Relaxed structures from a DFT study of these cases:
- the etch step (*Ge)2(*GeF)GeF + F2(g) → (*Ge)2GeF2 + *GeF2 (F2 breaking the Ge-Ge dimer bond) on Ge(100)-(2×1), with one F on each dimer atom
- the etch step F2(g) → F (on a further Ge and a further Ge) + F (on the site's neighbour Ge), with the surface's Ge-Ge parted (the first reaction of F2 near the Ge-Ge dimer bond of (*Ge)2(*GeF)GeF) on Ge(100)-(2×1), with one F on each dimer atom

They can include metastable forms, forms that only their symmetry keeps from distorting, and reference structures, such as a clean host or a free molecule. Many lattices were held, and may come from another functional. Learned potentials proposed many of the starting structures, and made any amorphous part.

A slab (8 F, 56 Ge and 16 H atoms), relaxed in r2SCAN+rVV10 with the first 32 atoms held:
80
Lattice="11.3135 0 0 0 11.3135 0 0 0 22.5" pbc="T T F"
H 3.677 0.849 6.007
H 9.331 0.846 6
H 4.808 1.98 6.007
H 10.467 1.982 6
H 0.846 3.674 6
H 6.505 3.677 6.007
H 1.982 4.811 6
H 7.637 4.808 6.007
H 3.674 6.503 6
H 9.334 6.505 6.007
H 4.811 7.639 6
H 10.465 7.637 6.007
H 0.849 9.334 6.007
H 6.503 9.331 6
H 1.98 10.465 6.007
H 7.639 10.467 6
Ge 2.828 0 6.937
Ge 8.485 0 6.937
Ge 0 2.828 6.937
Ge 5.657 2.828 6.937
Ge 2.828 5.657 6.937
Ge 8.485 5.657 6.937
Ge 0 8.485 6.937
Ge 5.657 8.485 6.937
Ge 1.414 1.414 8.352
Ge 7.071 1.414 8.352
Ge 4.243 4.243 8.352
Ge 9.899 4.243 8.352
Ge 1.414 7.071 8.352
Ge 7.071 7.071 8.352
Ge 4.243 9.899 8.352
Ge 9.899 9.899 8.352
Ge 11.296 0.017 9.764
Ge 2.811 2.846 9.763
Ge 8.503 2.811 9.762
Ge 0.017 5.64 9.764
Ge 5.64 5.674 9.764
Ge 2.846 8.468 9.763
Ge 8.467 8.503 9.763
Ge 5.673 11.297 9.764
Ge 4.243 1.417 11.112
Ge 7.073 4.243 11.111
Ge 9.899 7.073 11.111
Ge 1.416 9.9 11.111
Ge 9.898 1.414 11.244
Ge 1.412 4.241 11.244
Ge 4.24 7.07 11.244
Ge 7.069 9.898 11.244
Ge 2.829 0.001 12.496
Ge 5.658 2.83 12.496
Ge 8.486 5.658 12.496
Ge 0.001 8.486 12.495
Ge 8.483 -0.001 12.698
Ge -0.001 2.826 12.699
Ge 2.826 5.656 12.698
Ge 5.656 8.482 12.697
Ge 1.467 1.363 14.033
Ge 7.022 1.469 14.034
Ge 4.294 4.192 14.032
Ge 9.848 4.295 14.032
Ge 7.123 7.02 14.034
Ge 1.363 7.124 14.034
Ge 9.952 9.848 14.031
Ge 4.193 9.953 14.031
Ge 5.137 0.522 15.271
Ge 3.353 2.307 15.272
Ge 7.964 3.354 15.274
Ge 6.178 5.137 15.273
Ge 10.793 6.178 15.273
Ge 9.01 7.963 15.271
Ge 2.308 9.009 15.27
Ge 0.522 10.792 15.272
F 5.577 0.084 16.895
F 2.921 2.747 16.897
F 8.405 2.922 16.899
F 5.737 5.579 16.896
F 11.234 5.738 16.897
F 8.577 8.404 16.897
F 2.746 8.577 16.896
F 0.082 11.232 16.896

A slab (10 F, 56 Ge and 16 H atoms), relaxed in r2SCAN+rVV10 with the first 32 atoms held:
82
Lattice="11.3135 0 0 0 11.3135 0 0 0 25" pbc="T T F"
H 3.677 0.849 6.007
H 9.331 0.846 6
H 4.808 1.98 6.007
H 10.467 1.982 6
H 0.846 3.674 6
H 6.505 3.677 6.007
H 1.982 4.811 6
H 7.637 4.808 6.007
H 3.674 6.503 6
H 9.334 6.505 6.007
H 4.811 7.639 6
H 10.465 7.637 6.007
H 0.849 9.334 6.007
H 6.503 9.331 6
H 1.98 10.465 6.007
H 7.639 10.467 6
Ge 2.828 0 6.937
Ge 8.485 0 6.937
Ge 0 2.828 6.937
Ge 5.657 2.828 6.937
Ge 2.828 5.657 6.937
Ge 8.485 5.657 6.937
Ge 0 8.485 6.937
Ge 5.657 8.485 6.937
Ge 1.414 1.414 8.352
Ge 7.071 1.414 8.352
Ge 4.243 4.243 8.352
Ge 9.899 4.243 8.352
Ge 1.414 7.071 8.352
Ge 7.071 7.071 8.352
Ge 4.243 9.899 8.352
Ge 9.899 9.899 8.352
Ge 11.293 0.021 9.773
Ge 2.827 2.838 9.766
Ge 8.513 2.801 9.767
Ge 0.005 5.642 9.755
Ge 5.635 5.678 9.765
Ge 2.842 8.471 9.767
Ge 8.476 8.487 9.766
Ge 5.672 11.308 9.755
Ge 4.262 1.419 11.139
Ge 7.072 4.238 11.102
Ge 9.891 7.047 11.139
Ge 1.41 9.899 11.123
Ge 1.396 4.23 11.203
Ge 4.234 7.075 11.248
Ge 7.08 9.914 11.204
Ge 9.898 1.414 11.272
Ge 2.831 0.007 12.506
Ge 5.685 2.855 12.53
Ge 8.455 5.625 12.531
Ge 11.302 8.48 12.506
Ge 0.014 2.85 12.702
Ge 2.77 5.655 12.653
Ge 5.656 8.538 12.653
Ge 8.462 11.298 12.7
Ge 1.457 1.356 14.037
Ge 4.197 4.169 13.974
Ge 1.355 7.121 14.039
Ge 7.138 7.108 13.976
Ge 9.948 9.851 14.038
Ge 4.188 9.952 14.04
Ge 6.99 1.437 14.055
Ge 9.875 4.322 14.056
Ge 5.736 5.569 15.208
Ge 5.11 0.519 15.305
F 9.914 1.397 15.27
Ge 3.325 2.301 15.291
Ge 10.79 6.203 15.308
Ge 9.004 7.985 15.295
Ge 2.303 9.006 15.268
Ge 0.519 10.787 15.275
Ge 8.648 2.664 15.359
F 6.881 4.421 15.93
F 4.98 6.326 16.566
F 5.565 0.086 16.925
F 2.903 2.804 16.9
F 11.226 5.749 16.928
F 8.498 8.402 16.904
F 2.724 8.586 16.9
F 0.199 11.109 16.948
F 8.549 2.761 17.069

A slab (10 F, 56 Ge and 16 H atoms), relaxed in r2SCAN+rVV10 with the first 32 atoms held:
82
Lattice="11.3135 0 0 0 11.3135 0 0 0 25" pbc="T T F"
H 3.677 0.849 6.007
H 9.331 0.846 6
H 4.808 1.98 6.007
H 10.467 1.982 6
H 0.846 3.674 6
H 6.505 3.677 6.007
H 1.982 4.811 6
H 7.637 4.808 6.007
H 3.674 6.503 6
H 9.334 6.505 6.007
H 4.811 7.639 6
H 10.465 7.637 6.007
H 0.849 9.334 6.007
H 6.503 9.331 6
H 1.98 10.465 6.007
H 7.639 10.467 6
Ge 2.828 0 6.937
Ge 8.485 0 6.937
Ge 0 2.828 6.937
Ge 5.657 2.828 6.937
Ge 2.828 5.657 6.937
Ge 8.485 5.657 6.937
Ge 0 8.485 6.937
Ge 5.657 8.485 6.937
Ge 1.414 1.414 8.352
Ge 7.071 1.414 8.352
Ge 4.243 4.243 8.352
Ge 9.899 4.243 8.352
Ge 1.414 7.071 8.352
Ge 7.071 7.071 8.352
Ge 4.243 9.899 8.352
Ge 9.899 9.899 8.352
Ge 11.302 0.017 9.76
Ge 8.494 2.815 9.766
Ge 2.802 2.855 9.766
Ge 0.012 5.646 9.768
Ge 5.648 5.66 9.764
Ge 2.846 8.471 9.762
Ge 8.477 8.49 9.771
Ge 5.678 11.296 9.758
Ge 4.249 1.422 11.102
Ge 7.078 4.247 11.142
Ge 9.886 7.048 11.143
Ge 1.413 9.898 11.122
Ge 9.913 1.428 11.223
Ge 4.243 7.064 11.22
Ge 7.071 9.899 11.233
Ge 1.397 4.24 11.251
Ge 2.84 0.022 12.494
Ge 5.661 2.804 12.519
Ge 0.003 8.478 12.506
Ge 8.502 5.618 12.561
Ge 11.226 2.895 12.709
Ge 2.82 5.673 12.68
Ge 5.659 8.465 12.666
Ge 8.518 11.307 12.661
Ge 1.366 1.345 13.958
Ge 7.139 1.516 14.015
Ge 4.374 4.283 14.009
Ge 7.136 7.05 14.033
Ge 9.949 9.842 14.038
Ge 4.138 9.875 13.989
Ge 1.335 7.096 14.05
Ge 9.687 4.178 14.189
Ge 5.518 0.145 15.216
Ge 2.963 2.69 15.204
Ge 10.763 6.103 15.257
Ge 9.033 7.949 15.28
Ge 2.275 8.98 15.294
Ge 0.511 10.786 15.284
Ge 6.18 5.246 15.361
Ge 7.701 3.253 15.681
F 4.088 1.276 15.859
F 6.308 2.568 16.637
F 2.396 3.222 16.737
F 6.025 10.834 16.733
F 5.499 5.821 16.854
F 11.244 5.801 16.903
F 8.585 8.391 16.902
F 2.772 8.614 16.917
F 0.112 11.27 16.904
F 8.846 3.026 16.967

A slab (10 F, 56 Ge and 16 H atoms), relaxed in r2SCAN+rVV10 with the first 32 atoms held:
82
Lattice="11.3135 0 0 0 11.3135 0 0 0 25" pbc="T T F"
H 3.677 0.849 6.007
H 9.331 0.846 6
H 4.808 1.98 6.007
H 10.467 1.982 6
H 0.846 3.674 6
H 6.505 3.677 6.007
H 1.982 4.811 6
H 7.637 4.808 6.007
H 3.674 6.503 6
H 9.334 6.505 6.007
H 4.811 7.639 6
H 10.465 7.637 6.007
H 0.849 9.334 6.007
H 6.503 9.331 6
H 1.98 10.465 6.007
H 7.639 10.467 6
Ge 2.828 0 6.937
Ge 8.485 0 6.937
Ge 0 2.828 6.937
Ge 5.657 2.828 6.937
Ge 2.828 5.657 6.937
Ge 8.485 5.657 6.937
Ge 0 8.485 6.937
Ge 5.657 8.485 6.937
Ge 1.414 1.414 8.352
Ge 7.071 1.414 8.352
Ge 4.243 4.243 8.352
Ge 9.899 4.243 8.352
Ge 1.414 7.071 8.352
Ge 7.071 7.071 8.352
Ge 4.243 9.899 8.352
Ge 9.899 9.899 8.352
Ge 11.292 0.018 9.763
Ge 2.809 2.848 9.763
Ge 8.502 2.809 9.765
Ge 0.017 5.641 9.763
Ge 5.641 5.672 9.762
Ge 2.847 8.466 9.763
Ge 8.468 8.504 9.765
Ge 5.678 11.296 9.764
Ge 4.247 1.418 11.106
Ge 7.072 4.241 11.114
Ge 9.899 7.073 11.115
Ge 1.409 9.896 11.107
Ge 9.893 1.41 11.249
Ge 1.411 4.243 11.243
Ge 4.246 7.07 11.243
Ge 7.08 9.903 11.249
Ge 2.828 0.002 12.477
Ge 5.661 2.824 12.502
Ge 8.485 5.657 12.499
Ge 11.309 8.49 12.503
Ge 8.487 0 12.721
Ge 11.306 2.828 12.693
Ge 2.83 5.656 12.692
Ge 5.667 8.483 12.691
Ge 1.468 1.366 14.013
Ge 4.296 4.196 14.027
Ge 9.844 4.29 14.035
Ge 7.128 7.023 14.038
Ge 1.364 7.116 14.024
Ge 4.193 9.948 14.006
Ge 7.015 1.464 14.058
Ge 9.96 9.851 14.062
Ge 2.326 8.995 15.249
Ge 5.102 0.523 15.255
Ge 3.339 2.316 15.254
Ge 7.958 3.357 15.285
Ge 6.175 5.142 15.272
Ge 10.797 6.171 15.268
Ge 9.016 7.956 15.286
Ge 0.565 10.787 15.259
F 9.216 0.018 16.936
F 5.431 0.075 16.91
F 2.905 2.74 16.883
F 8.394 2.958 16.92
F 5.731 5.578 16.896
F 11.241 5.733 16.891
F 8.59 8.349 16.926
F 2.769 8.569 16.875
F 0.251 11.225 16.921
F 7.797 11.296 16.931

A slab (10 F, 56 Ge and 16 H atoms), relaxed in r2SCAN+rVV10 with the first 32 atoms held:
82
Lattice="11.3135 0 0 0 11.3135 0 0 0 25" pbc="T T F"
H 3.677 0.849 6.007
H 9.331 0.846 6
H 4.808 1.98 6.007
H 10.467 1.982 6
H 0.846 3.674 6
H 6.505 3.677 6.007
H 1.982 4.811 6
H 7.637 4.808 6.007
H 3.674 6.503 6
H 9.334 6.505 6.007
H 4.811 7.639 6
H 10.465 7.637 6.007
H 0.849 9.334 6.007
H 6.503 9.331 6
H 1.98 10.465 6.007
H 7.639 10.467 6
Ge 2.828 0 6.937
Ge 8.485 0 6.937
Ge 0 2.828 6.937
Ge 5.657 2.828 6.937
Ge 2.828 5.657 6.937
Ge 8.485 5.657 6.937
Ge 0 8.485 6.937
Ge 5.657 8.485 6.937
Ge 1.414 1.414 8.352
Ge 7.071 1.414 8.352
Ge 4.243 4.243 8.352
Ge 9.899 4.243 8.352
Ge 1.414 7.071 8.352
Ge 7.071 7.071 8.352
Ge 4.243 9.899 8.352
Ge 9.899 9.899 8.352
Ge 11.293 0.019 9.773
Ge 2.824 2.84 9.765
Ge 8.513 2.8 9.767
Ge 0.006 5.642 9.754
Ge 5.636 5.678 9.765
Ge 2.842 8.471 9.767
Ge 8.475 8.488 9.766
Ge 5.671 11.308 9.755
Ge 4.261 1.421 11.136
Ge 7.075 4.239 11.102
Ge 9.895 7.051 11.138
Ge 1.411 9.899 11.124
Ge 1.398 4.233 11.206
Ge 4.237 7.076 11.249
Ge 7.08 9.915 11.205
Ge 9.899 1.412 11.272
Ge 2.833 0.008 12.504
Ge 5.686 2.853 12.526
Ge 8.461 5.627 12.527
Ge 11.305 8.479 12.511
Ge 0.016 2.846 12.701
Ge 2.776 5.654 12.656
Ge 5.659 8.536 12.655
Ge 8.465 11.295 12.704
Ge 1.46 1.356 14.039
Ge 4.205 4.165 13.974
Ge 1.363 7.121 14.044
Ge 7.146 7.107 13.975
Ge 9.952 9.848 14.047
Ge 4.188 9.949 14.037
Ge 6.986 1.432 14.051
Ge 9.879 4.322 14.052
Ge 5.736 5.576 15.205
Ge 5.111 0.512 15.306
F 9.911 1.398 15.264
Ge 3.33 2.3 15.294
Ge 10.8 6.193 15.311
Ge 9.01 7.976 15.304
Ge 2.308 9.005 15.276
Ge 0.524 10.786 15.281
Ge 8.645 2.663 15.351
F 6.87 4.446 15.965
F 4.941 6.37 16.52
F 5.575 0.077 16.922
F 2.91 2.808 16.902
F 11.233 5.727 16.927
F 8.498 8.395 16.91
F 2.733 8.586 16.907
F 0.203 11.114 16.954
F 8.547 2.76 17.061

A slab (10 F, 56 Ge and 16 H atoms), relaxed in r2SCAN+rVV10 with the first 32 atoms held:
82
Lattice="11.3135 0 0 0 11.3135 0 0 0 25" pbc="T T F"
H 3.677 0.849 6.007
H 9.331 0.846 6
H 4.808 1.98 6.007
H 10.467 1.982 6
H 0.846 3.674 6
H 6.505 3.677 6.007
H 1.982 4.811 6
H 7.637 4.808 6.007
H 3.674 6.503 6
H 9.334 6.505 6.007
H 4.811 7.639 6
H 10.465 7.637 6.007
H 0.849 9.334 6.007
H 6.503 9.331 6
H 1.98 10.465 6.007
H 7.639 10.467 6
Ge 2.828 0 6.937
Ge 8.485 0 6.937
Ge 0 2.828 6.937
Ge 5.657 2.828 6.937
Ge 2.828 5.657 6.937
Ge 8.485 5.657 6.937
Ge 0 8.485 6.937
Ge 5.657 8.485 6.937
Ge 1.414 1.414 8.352
Ge 7.071 1.414 8.352
Ge 4.243 4.243 8.352
Ge 9.899 4.243 8.352
Ge 1.414 7.071 8.352
Ge 7.071 7.071 8.352
Ge 4.243 9.899 8.352
Ge 9.899 9.899 8.352
Ge 11.302 0.011 9.764
Ge 2.82 2.847 9.756
Ge 8.51 2.803 9.764
Ge 0.003 5.647 9.764
Ge 5.632 5.681 9.766
Ge 2.849 8.464 9.775
Ge 8.468 8.492 9.755
Ge 5.666 11.312 9.764
Ge 4.248 1.436 11.136
Ge 7.071 4.242 11.1
Ge 9.88 7.066 11.135
Ge 1.415 9.898 11.124
Ge 9.908 1.405 11.247
Ge 1.427 4.252 11.207
Ge 7.062 9.886 11.204
Ge 4.245 7.068 11.27
Ge 2.834 0.011 12.505
Ge 5.683 2.859 12.526
Ge 8.456 5.631 12.523
Ge 11.305 8.479 12.507
Ge 0.052 2.828 12.658
Ge 2.811 5.638 12.7
Ge 5.676 8.504 12.696
Ge 8.485 11.261 12.657
Ge 1.469 1.366 14.045
Ge 6.995 1.377 13.973
Ge 9.936 4.319 13.973
Ge 1.367 7.127 14.038
Ge 7.153 7.052 14.045
Ge 9.95 9.848 14.044
Ge 4.187 9.948 14.033
Ge 4.265 4.164 14.051
Ge 8.396 2.918 15.198
F 4.226 7.093 15.248
Ge 5.131 0.498 15.291
Ge 3.354 2.286 15.309
Ge 10.811 6.185 15.291
Ge 9.028 7.965 15.305
Ge 2.307 9.008 15.275
Ge 0.524 10.791 15.27
Ge 5.493 5.828 15.35
F 7.251 4.054 15.94
F 9.175 2.138 16.531
F 5.624 0.073 16.902
F 2.938 2.74 16.933
F 11.225 5.688 16.904
F 8.572 8.38 16.929
F 2.63 8.687 16.949
F 0.104 11.214 16.902
F 5.595 5.741 17.059
